Relaxed surfaces of HfSnO4 (Cmmm)

Miller indices refer to the conventional cell with roughly a = 6.8 Å, b = 6.8 Å, c = 3.2 Å. A slab's termination, or an adsorbate's site, needn't be the most stable one. Unless it was free, the lattice is the bulk crystal's, which may come from another functional.

A (010) slab (5 Hf, 20 O and 5 Sn atoms), relaxed in r2SCAN:
30
Lattice="3.2013 0 0 0 6.8309 0 0 0 31.2118" pbc="T T F"
O 1.601 0 7.508
Hf 0 0 8.639
O 0 2.154 8.648
O 0 4.677 8.648
Sn 1.601 3.415 8.928
O 1.601 0 10.137
O 1.601 3.415 10.91
Sn 1.601 0 12.16
O 0 1.342 12.226
O 0 5.489 12.226
Hf 0 3.415 12.277
O 1.601 3.415 13.556
O 1.601 0 14.266
Hf 0 0 15.606
O 0 2.099 15.606
Sn 1.601 3.415 15.606
O 0 4.732 15.606
O 1.601 0 16.945
O 1.601 3.415 17.656
Hf 0 3.415 18.935
O 0 1.342 18.986
O 0 5.489 18.986
Sn 1.601 0 19.052
O 1.601 3.415 20.302
O 1.601 0 21.074
Sn 1.601 3.415 22.284
Hf 0 0 22.573
O 0 2.154 22.564
O 0 4.677 22.564
O 1.601 0 23.704

A (110) slab (3 Hf, 12 O and 3 Sn atoms), relaxed in r2SCAN with the first 8 atoms held:
18
Lattice="3.2013 0 0 0 4.8119 0 0 0 28.9035" pbc="T T F"
O 0 1.448 11.78
O 1.601 3.841 12.312
Hf 0 4.775 13.254
O 1.601 0.898 14.195
O 0 3.29 14.727
Sn 1.601 2.351 15.659
O 0 1.412 16.592
O 1.601 3.804 17.124
O 1.601 4.147 7.476
Hf 0 4.72 8.472
O 1.601 1.105 9.312
O 0 3.403 9.959
Sn 1.601 2.382 10.852
Hf 0 4.732 18.065
O 1.601 0.887 18.986
O 0 3.354 19.61
Sn 1.601 2.244 20.499
O 0 1.64 21.534

A (100) slab (5 Hf, 20 O and 5 Sn atoms), relaxed in r2SCAN:
30
Lattice="3.2013 0 0 0 6.7791 0 0 0 31.309" pbc="T T F"
O 0 0 7.45
Sn 1.601 0 8.612
O 1.601 2.122 8.725
O 1.601 4.657 8.725
Hf 0 3.39 8.981
O 0 0 10.119
O 0 3.39 10.943
Hf 0 0 12.151
O 1.601 1.347 12.224
O 1.601 5.432 12.224
Sn 1.601 3.39 12.306
O 0 3.39 13.573
O 0 0 14.315
Sn 1.601 0 15.655
O 1.601 2.074 15.655
Hf 0 3.39 15.655
O 1.601 4.705 15.655
O 0 0 16.995
O 0 3.39 17.736
Sn 1.601 3.39 19.003
O 1.601 1.347 19.085
O 1.601 5.432 19.085
Hf 0 0 19.158
O 0 3.39 20.366
O 0 0 21.19
Hf 0 3.39 22.328
O 1.601 2.122 22.584
O 1.601 4.657 22.584
Sn 1.601 0 22.697
O 0 0 23.859
